Relaxed structures: Fm-3m NaCl(100) on P42/nmc Zn3P2(001)

4 cells of NaCl(100) on 1 of Zn3P2(001), with [01-1] along [100]; the film is strained by +1.8% and +1.8% in the plane and −0.5% along its normal. The learned potential PET-MAD placed the film on the substrate, for up to three pairs of terminations. DFT then relaxed up to 6 Å on each side of the interface, with the rest of the substrate held and the rest of the film rigid, and the same atoms of each slab alone.

The interface (28 Cl, 28 Na, 32 P and 48 Zn atoms), relaxed in r2SCAN+rVV10:
136
Lattice="7.9961 0 0 0 7.9961 0 0 0 56" pbc="T T F"
Zn 3.955 2.055 6.604
Zn 3.955 5.951 6.611
P 4.019 0.007 7.248
P 3.979 4.002 7.52
Zn 2.386 0.01 8.943
Zn 5.632 7.995 8.953
Zn 2.355 3.998 9.25
Zn 5.621 3.991 9.236
P 1.954 1.931 10.13
P 6.042 1.932 10.129
P 1.967 6.073 10.12
P 6.049 6.056 10.118
Zn 3.997 2.2 11.364
Zn -0.001 2.267 11.398
Zn 0.009 5.717 11.383
Zn 4.007 5.79 11.358
Zn 1.973 7.982 11.834
Zn 6.023 7.983 11.833
P 3.998 0 12.902
P 3.998 3.998 12.916
P 0 0 12.993
P 0 3.998 13.007
Zn 2.025 3.998 14.125
Zn 5.971 3.998 14.125
Zn 3.998 1.739 14.474
Zn 3.998 6.257 14.474
Zn 0 1.738 14.575
Zn 0 6.259 14.575
P 2.03 2.03 15.781
P 5.967 2.03 15.781
P 2.03 5.967 15.781
P 5.967 5.967 15.781
Zn 1.738 0 16.988
Zn 6.259 0 16.988
Zn 1.739 3.998 17.088
Zn 6.257 3.998 17.088
Zn 3.998 2.025 17.437
Zn 3.998 5.971 17.437
P 0 0 18.57
P 3.998 0 18.555
P 3.998 3.998 18.646
P 0 3.998 18.66
Zn 0 1.973 19.778
Zn 0 6.023 19.778
Zn 2.259 0 20.127
Zn 5.737 0 20.127
Zn 2.261 3.998 20.228
Zn 5.736 3.998 20.228
P 1.969 1.969 21.434
P 6.028 1.969 21.434
P 1.969 6.028 21.434
P 6.028 6.028 21.434
Zn 3.998 2.261 22.641
Zn 3.998 5.736 22.641
Zn 0 2.259 22.742
Zn 0 5.737 22.742
Zn 1.973 0 23.09
Zn 6.023 0 23.09
P 3.998 0 24.208
P 3.991 3.998 24.21
P 7.989 3.998 24.292
P -0.001 7.995 24.313
Zn 2.017 3.999 25.375
Zn 5.965 3.999 25.376
Zn 3.999 1.721 25.821
Zn 3.998 6.275 25.822
Zn 0.006 1.795 25.881
Zn 0.006 6.2 25.882
P 2.06 2.037 27.101
P 5.941 2.046 27.097
P 5.941 5.947 27.098
P 2.061 5.955 27.102
Zn 1.57 7.994 28.035
Zn 6.466 7.995 28.012
Zn 1.648 3.995 28.227
Zn 6.432 3.996 28.231
P 0.03 7.991 29.817
P 0.078 3.993 29.942
Zn 7.384 1.982 30.509
Zn 7.383 6.003 30.508
Cl 2.464 1.986 32.85
Cl 6.342 1.974 32.791
Na 0.566 3.987 32.815
Na 4.349 3.986 32.784
Cl 6.342 6 32.79
Na 0.571 7.985 32.774
Na 4.342 7.984 32.786
Cl 2.464 5.985 32.85
Na 2.444 1.982 35.574
Na 6.431 1.98 35.589
Cl 0.421 3.983 35.575
Cl 4.45 3.983 35.581
Na 2.444 5.984 35.574
Na 6.431 5.986 35.589
Cl 0.423 7.981 35.564
Cl 4.448 7.981 35.585
Cl 2.435 1.984 38.346
Cl 6.433 1.984 38.346
Na 0.436 3.983 38.346
Na 4.434 3.983 38.346
Cl 2.435 5.982 38.346
Cl 6.433 5.982 38.346
Na 0.436 7.981 38.346
Na 4.434 7.981 38.346
Na 2.435 1.984 41.108
Na 6.433 1.984 41.108
Cl 0.436 3.983 41.108
Cl 4.434 3.983 41.108
Na 2.435 5.982 41.108
Na 6.433 5.982 41.108
Cl 0.436 7.981 41.108
Cl 4.434 7.981 41.108
Cl 2.435 1.984 43.869
Cl 6.433 1.984 43.869
Na 0.436 3.983 43.869
Na 4.434 3.983 43.869
Cl 2.435 5.982 43.869
Cl 6.433 5.982 43.869
Na 0.436 7.981 43.869
Na 4.434 7.981 43.869
Cl 0.437 3.981 46.619
Cl 4.435 3.981 46.619
Cl 0.437 7.979 46.619
Cl 4.435 7.979 46.619
Na 2.447 1.989 46.65
Na 6.445 1.989 46.65
Na 2.447 5.987 46.65
Na 6.445 5.987 46.65
Na 0.44 3.982 49.341
Na 4.438 3.982 49.341
Na 0.44 7.979 49.341
Na 4.438 7.979 49.341
Cl 2.438 1.98 49.443
Cl 6.436 1.98 49.443
Cl 2.438 5.979 49.443
Cl 6.436 5.979 49.443

The strained slab of Fm-3m NaCl(100) alone (28 Cl and 28 Na atoms), relaxed in r2SCAN+rVV10:
56
Lattice="7.9961 0 0 0 7.9961 0 0 0 30.24" pbc="T T F"
Cl 2.432 1.96 6.787
Cl 6.431 1.961 6.787
Cl 2.43 5.959 6.786
Cl 6.43 5.959 6.787
Na 0.436 3.962 6.89
Na 4.442 3.958 6.888
Na 0.442 7.958 6.89
Na 4.436 7.96 6.887
Na 2.428 1.962 9.576
Na 6.426 1.962 9.569
Cl 0.428 3.961 9.607
Cl 4.427 3.961 9.605
Na 2.429 5.96 9.574
Na 6.429 5.961 9.569
Cl 0.429 7.959 9.607
Cl 4.426 7.959 9.605
Cl 2.425 1.964 12.357
Cl 6.423 1.964 12.357
Na 0.426 3.963 12.357
Na 4.424 3.963 12.357
Cl 2.425 5.963 12.357
Cl 6.423 5.963 12.357
Na 0.426 7.962 12.357
Na 4.424 7.962 12.357
Na 2.425 1.964 15.119
Na 6.423 1.964 15.119
Cl 0.426 3.963 15.119
Cl 4.424 3.963 15.119
Na 2.425 5.963 15.119
Na 6.423 5.963 15.119
Cl 0.426 7.962 15.119
Cl 4.424 7.962 15.119
Cl 2.425 1.964 17.88
Cl 6.423 1.964 17.88
Na 0.426 3.963 17.88
Na 4.424 3.963 17.88
Cl 2.425 5.963 17.88
Cl 6.423 5.963 17.88
Na 0.426 7.962 17.88
Na 4.424 7.962 17.88
Cl 0.427 3.962 20.63
Cl 4.425 3.962 20.63
Cl 0.427 7.96 20.63
Cl 4.425 7.96 20.63
Na 2.437 1.97 20.661
Na 6.435 1.97 20.661
Na 2.437 5.968 20.661
Na 6.435 5.968 20.661
Na 0.429 3.962 23.352
Na 4.427 3.962 23.352
Na 0.429 7.96 23.352
Na 4.427 7.96 23.352
Cl 2.427 1.961 23.454
Cl 6.425 1.961 23.454
Cl 2.427 5.959 23.454
Cl 6.425 5.959 23.454

The interface (28 Cl, 28 Na, 32 P and 48 Zn atoms), relaxed in r2SCAN+rVV10:
136
Lattice="7.9961 0 0 0 7.9961 0 0 0 56" pbc="T T F"
P 7.993 0.004 6.849
P 7.992 4 6.984
Zn 7.965 1.978 7.978
Zn 7.981 6.024 7.979
Zn 1.621 0.005 8.623
Zn 6.363 0.002 8.63
Zn 1.565 3.997 8.827
Zn 6.416 4 8.832
P 2.014 1.952 9.877
P 5.978 1.953 9.883
P 2.012 6.046 9.871
P 5.979 6.045 9.882
Zn 3.992 2.251 11.107
Zn 3.991 5.737 11.099
Zn 0.001 2.228 11.178
Zn 0.004 5.765 11.177
Zn 1.975 7.991 11.544
Zn 6.022 7.989 11.546
P 3.998 0 12.646
P 0 0 12.737
P 3.998 3.998 12.661
P 0 3.998 12.752
Zn 2.025 3.998 13.869
Zn 5.971 3.998 13.869
Zn 3.998 1.739 14.218
Zn 3.998 6.257 14.218
Zn 0 1.738 14.319
Zn 0 6.259 14.319
P 2.03 2.03 15.525
P 5.967 2.03 15.525
P 2.03 5.967 15.525
P 5.967 5.967 15.525
Zn 1.738 0 16.732
Zn 6.259 0 16.732
Zn 1.739 3.998 16.833
Zn 6.257 3.998 16.833
Zn 3.998 2.025 17.181
Zn 3.998 5.971 17.181
P 0 0 18.314
P 3.998 0 18.299
P 0 3.998 18.405
P 3.998 3.998 18.39
Zn 0 1.973 19.523
Zn 0 6.023 19.523
Zn 2.259 0 19.871
Zn 5.737 0 19.871
Zn 2.261 3.998 19.972
Zn 5.736 3.998 19.972
P 1.969 1.969 21.178
P 6.028 1.969 21.178
P 1.969 6.028 21.178
P 6.028 6.028 21.178
Zn 3.998 2.261 22.385
Zn 3.998 5.736 22.385
Zn 0 2.259 22.486
Zn 0 5.737 22.486
Zn 1.973 0 22.835
Zn 6.023 0 22.835
P 0.001 0 24.036
P 3.998 0 23.952
P 3.991 3.998 23.966
P 7.989 3.998 24.025
Zn 2.004 3.998 25.119
Zn 5.979 3.997 25.118
Zn 0.003 1.745 25.618
Zn 4.006 1.765 25.561
Zn 4.006 6.23 25.561
Zn 0.003 6.25 25.618
P 1.977 2.044 26.836
P 6.028 2.036 26.84
P 1.977 5.95 26.836
P 6.028 5.958 26.84
Zn 2.49 -0.001 27.762
Zn 5.544 7.995 27.78
Zn 2.463 3.997 27.971
Zn 5.613 3.997 27.964
P 4.03 7.994 29.585
P 4.077 3.996 29.709
Zn 3.393 1.985 30.279
Zn 3.393 6.007 30.279
Na 4.594 7.992 32.54
Cl 2.368 1.981 32.566
Cl 6.487 1.994 32.615
Na 0.376 3.993 32.552
Na 4.589 3.994 32.581
Cl 2.367 6.007 32.566
Cl 6.487 5.993 32.615
Na 0.369 7.992 32.557
Na 6.467 1.992 35.34
Cl 0.477 3.993 35.348
Cl 4.445 3.993 35.341
Na 6.467 5.993 35.34
Cl 4.447 7.991 35.331
Na 2.459 1.99 35.358
Na 2.459 5.995 35.358
Cl 0.474 7.991 35.353
Cl 2.461 1.994 38.114
Cl 6.459 1.994 38.114
Na 0.462 3.993 38.114
Na 4.46 3.993 38.114
Cl 2.461 5.992 38.114
Cl 6.459 5.992 38.114
Na 0.462 7.991 38.114
Na 4.46 7.991 38.114
Na 2.461 1.994 40.875
Na 6.459 1.994 40.875
Cl 0.462 3.993 40.875
Cl 4.46 3.993 40.875
Na 2.461 5.992 40.875
Na 6.459 5.992 40.875
Cl 0.462 7.991 40.875
Cl 4.46 7.991 40.875
Cl 2.461 1.994 43.636
Cl 6.459 1.994 43.636
Na 0.462 3.993 43.636
Na 4.46 3.993 43.636
Cl 2.461 5.992 43.636
Cl 6.459 5.992 43.636
Na 0.462 7.991 43.636
Na 4.46 7.991 43.636
Na 2.473 1.999 46.418
Na 6.471 1.999 46.418
Cl 0.463 3.991 46.387
Cl 4.461 3.991 46.387
Na 2.473 5.997 46.418
Na 6.471 5.997 46.418
Cl 0.463 7.989 46.387
Cl 4.461 7.989 46.387
Na 0.465 3.991 49.109
Na 4.463 3.991 49.109
Na 0.465 7.99 49.109
Na 4.463 7.99 49.109
Cl 2.463 1.99 49.211
Cl 6.461 1.99 49.211
Cl 2.463 5.989 49.211
Cl 6.461 5.989 49.211
